Relaxed surfaces of Sc2BC2 (I4/mmm)

Miller indices refer to the conventional cell with roughly a = 3.3 Å, c = 10.7 Å. A slab's termination, or an adsorbate's site, needn't be the most stable one. Unless it was free, the lattice is the bulk crystal's, which may come from another functional.

A (110) slab (4 B, 8 C and 8 Sc atoms), relaxed in r2SCAN:
20
Lattice="4.7145 0 0 -2.3572 5.3274 0 0 0 21.9717" pbc="T T F"
B 0 0 7.394
C 0 1.472 7.431
C 2.357 3.855 7.431
Sc 2.357 1.668 7.529
Sc 0 3.66 7.529
B 2.357 0 9.817
C 2.357 1.485 9.79
Sc 0 1.617 9.83
Sc 2.357 3.71 9.83
C 0 3.842 9.79
Sc 2.357 1.617 12.142
Sc 0 3.71 12.142
B 0 0 12.155
C 0 1.485 12.181
C 2.357 3.842 12.181
Sc 0 1.668 14.443
Sc 2.357 3.66 14.443
C 2.357 1.472 14.541
C 0 3.855 14.541
B 2.357 0 14.578

A (110) slab with H added as an adsorbate (8 B, 16 C, 1 H and 16 Sc atoms), relaxed in r2SCAN with the first 20 atoms held:
41
Lattice="2.3572 5.3274 0 -7.0717 5.3274 0 0 0 21.9717" pbc="T T F"
B 0 0 6.144
B -2.357 5.327 6.144
C 0 1.472 6.181
C -2.357 3.855 6.181
C -2.357 6.8 6.181
C -4.714 9.182 6.181
Sc -4.714 3.66 6.279
Sc 0 3.66 6.279
Sc -4.714 6.995 6.279
Sc 0 6.995 6.279
C -4.714 3.842 8.54
C 0 3.842 8.54
C -4.714 6.813 8.54
C 0 6.813 8.54
Sc 0 1.617 8.58
Sc -2.357 3.71 8.58
B -4.714 5.327 8.567
B 0 5.327 8.567
Sc -2.357 6.944 8.58
Sc -4.714 9.038 8.58
B 0 0 10.873
C 0.002 1.475 10.949
Sc -4.714 3.722 10.892
Sc 0 3.7 10.921
C -2.355 3.844 10.921
B -2.357 5.327 10.873
C -2.359 6.811 10.921
Sc 0 6.933 10.892
Sc -4.715 6.955 10.921
C -4.717 9.18 10.949
Sc -2.353 3.638 13.189
C -4.681 3.866 13.247
C -0.034 6.789 13.247
Sc -2.361 7.017 13.189
Sc 0.007 1.599 13.27
C -0.041 3.854 13.276
B -4.681 5.336 13.324
B -0.034 5.319 13.324
C -4.674 6.801 13.276
Sc -4.721 9.056 13.27
H 0 0 14.39

A (110) slab with H added as an adsorbate (8 B, 16 C, 1 H and 16 Sc atoms), relaxed in r2SCAN with the first 20 atoms held:
41
Lattice="2.3572 5.3274 0 -7.0717 5.3274 0 0 0 21.9717" pbc="T T F"
B 0 0 6.144
B -2.357 5.327 6.144
C 0 1.472 6.181
C -2.357 3.855 6.181
C -2.357 6.8 6.181
C -4.714 9.182 6.181
Sc -4.714 3.66 6.279
Sc 0 3.66 6.279
Sc -4.714 6.995 6.279
Sc 0 6.995 6.279
C -4.714 3.842 8.54
C 0 3.842 8.54
C -4.714 6.813 8.54
C 0 6.813 8.54
Sc 0 1.617 8.58
Sc -2.357 3.71 8.58
B -4.714 5.327 8.567
B 0 5.327 8.567
Sc -2.357 6.944 8.58
Sc -4.714 9.038 8.58
C -0.005 1.492 10.927
Sc -4.72 3.71 10.885
Sc 0.002 3.714 10.877
C -2.362 3.835 10.919
B -2.322 5.329 10.94
B 2.324 5.329 10.933
C -2.354 6.82 10.929
Sc -0.001 6.946 10.89
Sc -4.712 6.952 10.88
C -4.713 9.167 10.923
Sc -2.363 3.71 13.135
Sc 0.057 1.628 13.166
Sc -2.413 6.991 13.176
Sc -4.715 9 13.176
C -0.01 3.815 13.302
C -4.707 3.851 13.296
B -4.702 5.328 13.324
B -0.018 5.26 13.335
C -4.717 6.807 13.288
C 0.002 6.776 13.411
H -2.323 1.806 14.47

A (110) slab with CO added as an adsorbate (8 B, 17 C, 1 O and 16 Sc atoms), relaxed in r2SCAN with the first 20 atoms held:
42
Lattice="2.3572 5.3274 0 -7.0717 5.3274 0 0 0 21.9717" pbc="T T F"
B 0 0 6.144
B -2.357 5.327 6.144
C 0 1.472 6.181
C -2.357 3.855 6.181
C -2.357 6.8 6.181
C -4.714 9.182 6.181
Sc -4.714 3.66 6.279
Sc 0 3.66 6.279
Sc -4.714 6.995 6.279
Sc 0 6.995 6.279
C -4.714 3.842 8.54
C 0 3.842 8.54
C -4.714 6.813 8.54
C 0 6.813 8.54
Sc 0 1.617 8.58
Sc -2.357 3.71 8.58
B -4.714 5.327 8.567
B 0 5.327 8.567
Sc -2.357 6.944 8.58
Sc -4.714 9.038 8.58
C -0.013 1.486 10.885
Sc 0.012 3.72 10.897
C -2.354 3.824 10.947
B -7.047 5.342 10.868
B -2.373 5.297 10.874
C -2.367 6.771 10.942
Sc -0.002 6.911 10.88
Sc -4.735 6.967 10.912
C -4.683 9.196 10.928
Sc -4.695 3.664 10.953
Sc -0.035 1.637 13.169
C -4.802 6.988 13.166
Sc -4.678 9.096 13.248
Sc -2.272 3.539 13.259
C -4.567 3.556 13.337
C 0.03 3.813 13.257
B 0.049 5.255 13.32
C 0.026 6.697 13.255
Sc -2.388 6.763 13.26
B -5.294 5.748 13.796
C -4.231 4.694 14.042
O -2.972 5.029 14.488

A (110) slab with CO added as an adsorbate (8 B, 17 C, 1 O and 16 Sc atoms), relaxed in r2SCAN with the first 20 atoms held:
42
Lattice="2.3572 5.3274 0 -7.0717 5.3274 0 0 0 21.9717" pbc="T T F"
B 0 0 6.144
B -2.357 5.327 6.144
C 0 1.472 6.181
C -2.357 3.855 6.181
C -2.357 6.8 6.181
C -4.714 9.182 6.181
Sc -4.714 3.66 6.279
Sc 0 3.66 6.279
Sc -4.714 6.995 6.279
Sc 0 6.995 6.279
C -4.714 3.842 8.54
C 0 3.842 8.54
C -4.714 6.813 8.54
C 0 6.813 8.54
Sc 0 1.617 8.58
Sc -2.357 3.71 8.58
B -4.714 5.327 8.567
B 0 5.327 8.567
Sc -2.357 6.944 8.58
Sc -4.714 9.038 8.58
B 0 0.001 10.924
C 0.001 1.477 10.945
Sc -4.72 3.716 10.896
Sc 0.004 3.703 10.918
C -2.357 3.848 10.924
B -2.357 5.328 10.872
C -2.358 6.809 10.914
Sc 0.006 6.938 10.895
Sc -4.72 6.951 10.915
C -4.715 9.18 10.934
Sc -2.366 3.643 13.195
C -4.675 6.776 13.248
C -0.035 6.796 13.24
Sc -2.351 6.992 13.182
Sc -0.005 1.642 13.302
C -4.679 3.84 13.254
C -0.037 3.857 13.267
B -4.705 5.312 13.297
B -0.009 5.327 13.295
Sc -4.706 9 13.289
C -4.72 10.482 14.973
O -0.02 0.835 15.571

A (110) slab (8 B, 16 C and 16 Sc atoms), relaxed in r2SCAN with the first 20 atoms held:
40
Lattice="2.3572 5.3274 0 -7.0717 5.3274 0 0 0 21.9717" pbc="T T F"
B 0 0 6.144
B -2.357 5.327 6.144
C 0 1.472 6.181
C -2.357 3.855 6.181
C -2.357 6.8 6.181
C -4.714 9.182 6.181
Sc -4.714 3.66 6.279
Sc 0 3.66 6.279
Sc -4.714 6.995 6.279
Sc 0 6.995 6.279
C -4.714 3.842 8.54
C 0 3.842 8.54
C -4.714 6.813 8.54
C 0 6.813 8.54
Sc 0 1.617 8.58
Sc -2.357 3.71 8.58
B -4.714 5.327 8.567
B 0 5.327 8.567
Sc -2.357 6.944 8.58
Sc -4.714 9.038 8.58
B 0 0.003 10.905
C -0.001 1.489 10.93
Sc -4.715 3.714 10.892
Sc -0.001 3.714 10.891
C -2.358 3.845 10.932
B -2.357 5.33 10.904
C -2.358 6.815 10.933
Sc -4.714 6.946 10.893
Sc 0 6.946 10.893
C -4.715 9.173 10.93
Sc 0 1.674 13.191
Sc -2.357 3.665 13.192
Sc -2.356 7.001 13.193
Sc -4.715 8.992 13.191
C -4.713 3.861 13.289
C 0 3.86 13.288
B -4.714 5.334 13.326
B 0.001 5.333 13.324
C -4.713 6.806 13.291
C 0 6.805 13.29
